Relaxed structures: Pnma CaTiO3(010) on Pm-3m SrTiO3(100)

1 cell of CaTiO3(010) on 2 of SrTiO3(100), with [100] along [011]; the film is strained by +2.9% and +1.4% in the plane and −1.0% along its normal. The learned potential PET-MAD placed the film on the substrate, for up to three pairs of terminations. DFT then relaxed up to 6 Å on each side of the interface, with the rest of the substrate held and the rest of the film rigid, and the same atoms of each slab alone.

The interface (10 Ca, 60 O, 10 Sr and 20 Ti atoms), relaxed in r2SCAN+rVV10:
100
Lattice="3.902 3.902 0 -3.902 3.902 0 0 0 50.4" pbc="T T F"
O 1.948 1.948 6.925
O 1.948 5.85 6.925
Sr -3.898 3.904 7.133
Sr 0.004 3.904 7.133
Ti -1.95 1.952 8.825
Ti 1.952 1.952 8.825
O -0.001 1.949 8.871
O -1.952 3.9 8.87
O 1.95 3.9 8.87
O -0.001 5.851 8.871
O 1.95 1.949 10.836
O 1.95 5.851 10.836
Sr -3.9 3.903 10.879
Sr 0.002 3.903 10.879
Ti -1.951 1.951 12.771
O 0 1.951 12.771
Ti 1.951 1.951 12.771
O -1.951 3.902 12.771
O 1.951 3.902 12.771
O 0 5.853 12.771
Sr 0 0 14.722
O -1.951 1.951 14.722
O 1.951 1.951 14.722
Sr 0 3.902 14.722
Ti -1.951 1.951 16.674
O 0 1.951 16.674
Ti 1.951 1.951 16.674
O -1.951 3.902 16.674
O 1.951 3.902 16.674
O 0 5.853 16.674
Sr 0 0 18.624
O -1.951 1.951 18.624
O 1.951 1.951 18.624
Sr 0 3.902 18.624
O -2.012 3.903 20.509
O 0.005 5.787 20.509
O 0.005 2.009 20.625
O 2.013 3.902 20.625
Ti -1.948 5.843 20.575
Ti 1.931 5.865 20.575
O -2.058 2.077 22.523
Sr -3.898 3.899 22.478
Sr -0.008 3.911 22.476
O -1.824 5.742 22.521
O 0 1.712 24.281
O 1.711 3.9 24.274
Ti -1.834 2.021 24.478
Ti 2.005 2.079 24.474
O -1.704 3.888 24.689
O -0.011 6.099 24.688
Ca 0.171 0.178 26.318
Ca 0.143 4.134 26.314
O 2.172 5.486 26.349
O 1.614 2.163 26.353
O -1.61 3.89 27.91
O 0.043 6.171 27.908
Ti -2.007 2.075 28.197
Ti 1.868 2.036 28.253
O 0.04 1.651 28.526
O 1.672 3.887 28.532
O -2.167 2.348 30.098
Ca -0.133 3.763 30.105
Ca 3.711 3.799 30.107
O -1.542 5.634 30.1
O 0.008 1.686 31.67
O 1.68 3.918 31.668
Ti -1.941 1.968 31.973
Ti 1.962 1.968 31.973
O -1.663 3.922 32.278
O 0.011 6.153 32.276
O 1.581 2.203 33.858
Ca -3.718 4.048 33.858
Ca 0.133 4.096 33.858
O 2.186 5.495 33.858
O -1.662 3.921 35.438
O 0.011 6.153 35.44
Ti -1.942 1.967 35.744
Ti 1.961 1.967 35.743
O 0.009 1.686 36.047
O 1.681 3.918 36.05
O -2.167 2.344 37.629
Ca -0.115 3.74 37.629
Ca 3.737 3.789 37.628
O -1.562 5.636 37.628
O 0.05 1.705 39.171
O 1.702 3.956 39.166
Ti -2.014 5.755 39.474
Ti 1.851 5.791 39.474
O -1.647 3.954 39.818
O 0.048 6.164 39.814
O 1.595 2.233 41.374
O 2.221 5.492 41.375
Ca -3.739 3.96 41.542
Ca 0.054 4.07 41.546
O -1.847 3.839 42.999
O -0.065 5.961 43.001
Ti -1.788 1.97 43.158
Ti 1.966 2.12 43.159
O -0.017 1.765 43.483
O 1.761 3.889 43.489

The strained slab of Pnma CaTiO3(010) alone (10 Ca, 30 O and 10 Ti atoms), relaxed in r2SCAN+rVV10:
50
Lattice="3.902 3.902 0 -3.902 3.902 0 0 0 30.24" pbc="T T F"
O 1.558 2.145 6.553
O 2.138 5.468 6.553
Ca 0.138 0.318 6.792
Ca 0.31 4.046 6.793
O -1.61 3.913 8.102
O 0.004 6.201 8.102
Ti -1.863 2.044 8.363
Ti 2.039 2.045 8.363
O -0.021 1.64 8.709
O 1.633 3.889 8.709
O -2.177 2.343 10.298
O -1.568 5.633 10.298
Ca -0.117 3.76 10.355
Ca 3.755 3.792 10.356
O 0.01 1.687 11.866
O 1.682 3.92 11.864
Ti -1.939 1.969 12.169
Ti 1.963 1.969 12.169
O -1.661 3.923 12.475
O 0.013 6.155 12.472
O 1.583 2.204 14.054
Ca -3.716 4.049 14.054
Ca 0.135 4.097 14.054
O 2.188 5.496 14.054
O -1.66 3.922 15.634
O 0.013 6.154 15.636
Ti -1.94 1.968 15.94
Ti 1.963 1.969 15.939
O 0.011 1.687 16.243
O 1.682 3.919 16.246
O -2.166 2.346 17.825
Ca -0.113 3.742 17.825
Ca 3.739 3.791 17.824
O -1.56 5.638 17.824
O 0.052 1.706 19.367
O 1.703 3.958 19.362
Ti -2.013 5.757 19.67
Ti 1.853 5.793 19.67
O -1.645 3.955 20.014
O 0.05 6.165 20.01
O 1.596 2.235 21.57
O 2.223 5.493 21.571
Ca -3.738 3.961 21.738
Ca 0.056 4.072 21.742
O -1.845 3.84 23.195
O -0.063 5.963 23.197
Ti -1.787 1.971 23.354
Ti 1.967 2.122 23.355
O -0.015 1.766 23.679
O 1.763 3.89 23.685

The interface (10 Ca, 60 O, 10 Sr and 20 Ti atoms), relaxed in r2SCAN+rVV10:
100
Lattice="3.902 3.902 0 -3.902 3.902 0 0 0 50.4" pbc="T T F"
O 0.046 1.979 7.03
O -1.913 3.936 7.024
O 1.989 3.936 7.024
O 0.046 5.881 7.03
Ti 1.89 1.905 7.118
Ti 1.89 5.807 7.118
Sr -0.035 3.886 8.858
Sr 3.867 3.886 8.858
O -1.932 1.957 8.958
O -1.932 5.859 8.958
Ti 1.908 1.948 10.926
O 0.022 1.952 10.908
O -1.923 3.902 10.909
O 1.979 3.902 10.909
Ti 1.908 5.85 10.926
O 0.022 5.854 10.908
Sr 0 0 12.848
O -1.951 1.951 12.848
O 1.951 1.951 12.848
Sr 0 3.902 12.848
Ti -1.951 1.951 14.799
O 0 1.951 14.799
Ti 1.951 1.951 14.799
O -1.951 3.902 14.799
O 1.951 3.902 14.799
O 0 5.853 14.799
Sr 0 0 16.75
O -1.951 1.951 16.75
O 1.951 1.951 16.75
Sr 0 3.902 16.75
Ti -1.951 1.951 18.701
O 0 1.951 18.701
Ti 1.951 1.951 18.701
O -1.951 3.902 18.701
O 1.951 3.902 18.701
O 0 5.853 18.701
O -1.907 1.915 20.647
O 1.919 1.993 20.647
Sr -0.003 3.894 20.636
Sr 3.89 3.904 20.637
O -2.002 3.904 22.507
O 0.007 5.796 22.509
Ti -1.955 5.844 22.598
Ti 1.928 5.862 22.597
O 0.007 2.003 22.668
O 2.008 3.904 22.669
O -2.067 2.089 24.544
Sr -3.9 3.901 24.498
Sr -0.007 3.911 24.496
O -1.812 5.732 24.541
O 0.002 1.721 26.296
O 1.722 3.901 26.289
Ti -1.835 2.022 26.496
Ti 2.007 2.077 26.493
O -1.708 3.89 26.712
O -0.008 6.094 26.713
Ca 0.174 0.176 28.338
Ca 0.146 4.133 28.335
O 1.614 2.164 28.371
O 2.173 5.488 28.369
O -1.611 3.891 29.931
O 0.043 6.171 29.933
Ti -2 2.068 30.219
Ti 1.877 2.033 30.27
O 0.039 1.653 30.544
O 1.674 3.889 30.546
O -2.168 2.349 32.121
Ca -0.116 3.745 32.121
Ca 3.737 3.794 32.12
O -1.563 5.641 32.12
O 0.008 1.691 33.702
O 1.68 3.923 33.7
Ti -1.942 1.972 34.006
Ti 1.961 1.973 34.006
O -1.663 3.926 34.311
O 0.011 6.158 34.308
O 1.58 2.207 35.891
Ca -3.718 4.053 35.89
Ca 0.133 4.1 35.89
O 2.186 5.499 35.891
O -1.663 3.926 37.47
O 0.01 6.157 37.472
Ti -1.943 1.972 37.776
Ti 1.96 1.972 37.776
O 0.009 1.69 38.08
O 1.68 3.923 38.082
O -2.178 2.344 39.638
Ca -0.115 3.769 39.595
Ca 3.761 3.797 39.594
O -1.572 5.638 39.639
O -0.025 1.65 41.242
O 1.637 3.892 41.243
Ti -1.866 2.041 41.583
Ti 2.038 2.044 41.584
O -1.63 3.914 41.837
O -0.003 6.19 41.838
Ca 0.137 0.313 43.15
Ca 0.302 4.043 43.147
O 1.562 2.142 43.391
O 2.129 5.48 43.391

The strained slab of Pnma CaTiO3(010) alone (10 Ca, 30 O and 10 Ti atoms), relaxed in r2SCAN+rVV10:
50
Lattice="3.902 3.902 0 -3.902 3.902 0 0 0 30.24" pbc="T T F"
O -0.01 1.784 6.552
O 1.779 3.899 6.552
Ti -1.781 1.978 6.881
Ti 1.97 2.128 6.88
O -1.851 3.848 7.043
O -0.061 5.961 7.043
Ca -3.735 3.964 8.488
Ca 0.055 4.078 8.49
O 1.599 2.25 8.665
O 2.243 5.508 8.665
O -1.647 3.961 10.219
O 0.051 6.164 10.219
Ti -2.013 5.767 10.564
Ti 1.857 5.801 10.564
O 0.053 1.72 10.879
O 1.712 3.963 10.879
O -2.164 2.353 12.415
Ca -0.112 3.749 12.415
Ca 3.74 3.798 12.415
O -1.559 5.645 12.415
O 0.012 1.695 13.996
O 1.684 3.927 13.995
Ti -1.938 1.977 14.3
Ti 1.965 1.977 14.3
O -1.66 3.93 14.605
O 0.014 6.162 14.603
O 1.584 2.211 16.185
Ca -3.715 4.057 16.185
Ca 0.136 4.104 16.184
O 2.19 5.503 16.185
O -1.659 3.93 17.765
O 0.014 6.162 17.766
Ti -1.939 1.976 18.071
Ti 1.964 1.976 18.07
O 0.012 1.694 18.374
O 1.684 3.927 18.377
O -2.175 2.348 19.933
Ca -0.112 3.773 19.89
Ca 3.765 3.801 19.888
O -1.569 5.643 19.933
O -0.022 1.654 21.536
O 1.641 3.896 21.537
Ti -1.862 2.045 21.877
Ti 2.041 2.048 21.878
O -1.626 3.918 22.132
O 0.001 6.195 22.132
Ca 0.14 0.317 23.444
Ca 0.306 4.047 23.441
O 1.565 2.146 23.685
O 2.133 5.484 23.686

The interface (10 Ca, 60 O, 10 Sr and 20 Ti atoms), relaxed in r2SCAN+rVV10:
100
Lattice="3.902 3.902 0 -3.902 3.902 0 0 0 50.4" pbc="T T F"
O 1.948 1.948 6.918
O 1.948 5.85 6.918
Sr -3.898 3.904 7.127
Sr 0.004 3.904 7.127
Ti -1.95 1.952 8.819
Ti 1.952 1.952 8.819
O -0.001 1.949 8.864
O -1.952 3.9 8.863
O 1.95 3.9 8.863
O -0.001 5.851 8.864
O 1.95 1.949 10.83
O 1.95 5.851 10.83
Sr -3.9 3.903 10.872
Sr 0.002 3.903 10.872
Ti -1.951 1.951 12.765
O 0 1.951 12.765
Ti 1.951 1.951 12.765
O -1.951 3.902 12.765
O 1.951 3.902 12.765
O 0 5.853 12.765
Sr 0 0 14.716
O -1.951 1.951 14.716
O 1.951 1.951 14.716
Sr 0 3.902 14.716
Ti -1.951 1.951 16.667
O 0 1.951 16.667
Ti 1.951 1.951 16.667
O -1.951 3.902 16.667
O 1.951 3.902 16.667
O 0 5.853 16.667
Sr 0 0 18.618
O -1.951 1.951 18.618
O 1.951 1.951 18.618
Sr 0 3.902 18.618
O 0.016 5.782 20.539
O 0.014 2.019 20.554
Ti 1.91 1.956 20.56
O -2.005 3.9 20.581
O 2.034 3.902 20.576
Ti 1.908 5.855 20.562
O -1.929 1.951 22.519
Sr -0.063 3.909 22.533
Sr 3.837 3.902 22.518
O -1.9 5.852 22.503
O 0.047 1.917 24.248
O 0.059 5.893 24.28
Ti 1.801 1.95 24.426
Ti 1.81 5.864 24.44
O -1.804 3.896 24.62
O 1.982 3.91 24.622
O -1.842 5.85 26.375
O -1.773 1.959 26.529
Ti -1.569 3.938 26.647
Ti 2.356 3.897 26.625
O -3.714 3.903 26.664
O 0.18 3.97 26.993
Ca 0.403 2.042 28.423
Ca 0.358 5.978 28.446
O 2.338 3.482 28.504
O -1.997 4.055 28.495
O -1.36 1.883 30.033
O 0.265 4.213 30.109
Ti 2.102 3.965 30.345
Ti -1.792 3.916 30.403
O 1.88 1.879 30.658
O 0.273 7.435 30.65
Ca 0.113 1.732 32.248
O -1.334 3.628 32.248
O 1.963 4.238 32.248
Ca 0.064 5.683 32.248
O 1.909 1.91 33.828
O 0.237 7.482 33.829
Ti -1.712 3.862 34.133
Ti 2.189 3.861 34.133
O -1.434 1.913 34.438
O 0.24 4.145 34.435
Ca 0.362 2.087 36.017
O 2.415 3.486 36.018
O -2.093 4.096 36.018
Ca 0.413 5.942 36.017
O -1.434 1.913 37.598
O 0.24 4.145 37.599
Ti -1.713 3.861 37.903
Ti 2.188 3.861 37.904
O 1.909 1.91 38.209
O 0.238 7.481 38.207
Ca 0.114 1.756 39.722
Ca 0.088 5.686 39.721
O -1.343 3.626 39.766
O 1.953 4.233 39.766
O 1.866 1.879 41.37
O 0.204 7.441 41.369
Ti -1.635 3.933 41.711
Ti 2.265 3.93 41.71
O -1.401 1.901 41.965
O 0.226 4.178 41.965
Ca 0.531 2.03 43.274
Ca 0.366 6.104 43.277
O 2.358 3.467 43.518
O -2.111 4.031 43.518
